Relaxed structures from a DFT study of the reaction H* + H* → H2(g) (recombinative desorption) at the two atoms of one dimer (Ge-H and Ge-H) on otherwise Cl-covered Si(001)-2×1

They can include metastable forms and reference structures, such as a clean host or a free molecule. Learned potentials proposed many of the starting structures, and made any amorphous part.

A slab (Cl14Ge2H34Si110), relaxed in r2SCAN+rVV10 with the first 64 atoms held:
160
Lattice="15.3748 0 0 0 15.3748 0 0 0 25" pbc="T T F"
H 1.922 0.789 6
H 5.766 0.789 6
H 9.609 0.789 6
H 13.453 0.789 6
H 1.922 3.055 6
H 5.766 3.055 6
H 9.609 3.055 6
H 13.453 3.055 6
H 1.922 4.633 6
H 5.766 4.633 6
H 9.609 4.633 6
H 13.453 4.633 6
H 1.922 6.899 6
H 5.766 6.899 6
H 9.609 6.899 6
H 13.453 6.899 6
H 1.922 8.476 6
H 5.766 8.476 6
H 9.609 8.476 6
H 13.453 8.476 6
H 1.922 10.742 6
H 5.766 10.742 6
H 9.609 10.742 6
H 13.453 10.742 6
H 1.922 12.32 6
H 5.766 12.32 6
H 9.609 12.32 6
H 13.453 12.32 6
H 1.922 14.586 6
H 5.766 14.586 6
H 9.609 14.586 6
H 13.453 14.586 6
Si 1.922 1.922 6.968
Si 5.766 1.922 6.968
Si 9.609 1.922 6.968
Si 13.453 1.922 6.968
Si 1.922 5.766 6.968
Si 5.766 5.766 6.968
Si 9.609 5.766 6.968
Si 13.453 5.766 6.968
Si 1.922 9.609 6.968
Si 5.766 9.609 6.968
Si 9.609 9.609 6.968
Si 13.453 9.609 6.968
Si 1.922 13.453 6.968
Si 5.766 13.453 6.968
Si 9.609 13.453 6.968
Si 13.453 13.453 6.968
Si 0 1.922 8.327
Si 3.844 1.922 8.327
Si 7.687 1.922 8.327
Si 11.531 1.922 8.327
Si 0 5.766 8.327
Si 3.844 5.766 8.327
Si 7.687 5.766 8.327
Si 11.531 5.766 8.327
Si 0 9.609 8.327
Si 3.844 9.609 8.327
Si 7.687 9.609 8.327
Si 11.531 9.609 8.327
Si 0 13.453 8.327
Si 3.844 13.453 8.327
Si 7.687 13.453 8.327
Si 11.531 13.453 8.327
Si 3.875 0 9.684
Si 7.658 0 9.685
Si 11.56 0 9.685
Si 15.344 0 9.684
Si 3.875 3.843 9.684
Si 7.658 3.843 9.684
Si 11.561 3.842 9.684
Si 15.343 3.844 9.684
Si 3.876 7.687 9.684
Si 7.658 7.687 9.684
Si 11.56 7.687 9.684
Si 15.343 7.688 9.684
Si 3.875 11.531 9.684
Si 7.658 11.532 9.684
Si 11.561 11.532 9.684
Si 15.343 11.531 9.684
Si 1.922 0 10.963
Si 9.609 0 10.969
Si 1.922 3.843 10.962
Si 9.609 3.842 10.964
Si 1.922 7.687 10.961
Si 9.609 7.687 10.967
Si 1.922 11.532 10.963
Si 9.609 11.532 10.964
Si 5.766 0 11.119
Si 13.452 0 11.119
Si 5.767 3.843 11.118
Si 13.452 3.843 11.119
Si 5.767 7.687 11.12
Si 13.451 7.687 11.119
Si 5.767 11.531 11.119
Si 13.452 11.531 11.119
Si 1.922 1.922 12.285
Si 9.609 1.923 12.292
Si 1.922 5.766 12.284
Si 9.609 5.762 12.284
Si 1.922 9.61 12.283
Si 9.609 9.613 12.284
Si 1.922 13.453 12.286
Si 9.609 13.451 12.292
Si 5.766 1.921 12.516
Si 13.452 1.921 12.516
Si 5.771 5.765 12.516
Si 13.447 5.765 12.516
Si 5.771 9.61 12.517
Si 13.447 9.61 12.516
Si 5.766 13.453 12.516
Si 13.452 13.453 12.516
Si 0.093 1.921 13.766
Si 3.751 1.921 13.766
Si 7.778 1.918 13.773
Si 11.44 1.919 13.773
Si 0.091 5.765 13.763
Si 3.752 5.765 13.763
Si 7.787 5.758 13.765
Si 11.432 5.758 13.765
Si 0.091 9.61 13.762
Si 3.752 9.61 13.763
Si 7.787 9.617 13.765
Si 11.432 9.617 13.765
Si 0.092 13.453 13.766
Si 3.751 13.453 13.766
Si 7.778 13.456 13.773
Si 11.44 13.457 13.773
Si 0.713 0 14.98
Si 3.131 0 14.98
Si 8.4 0 14.984
Si 10.818 0 14.984
Si 0.712 3.844 14.977
Si 3.131 3.844 14.977
Si 8.399 3.841 14.976
Si 10.818 3.842 14.976
Si 0.71 7.687 14.975
Si 3.133 7.687 14.975
Si 0.712 11.53 14.977
Si 3.131 11.531 14.978
Si 8.399 11.533 14.976
Si 10.819 11.533 14.976
Ge 8.364 7.687 15.058
Ge 10.854 7.687 15.058
H 7.786 7.687 16.474
H 11.432 7.687 16.474
Cl 0.008 0 16.915
Cl 3.835 0.001 16.915
Cl 7.698 -0.001 16.921
Cl 11.521 0 16.92
Cl 0.01 3.843 16.913
Cl 3.832 3.844 16.914
Cl 7.699 3.892 16.916
Cl 11.518 3.894 16.916
Cl 3.868 7.688 16.903
Cl 15.35 7.687 16.903
Cl 0.01 11.53 16.914
Cl 3.832 11.531 16.914
Cl 7.699 11.482 16.916
Cl 11.519 11.483 16.916
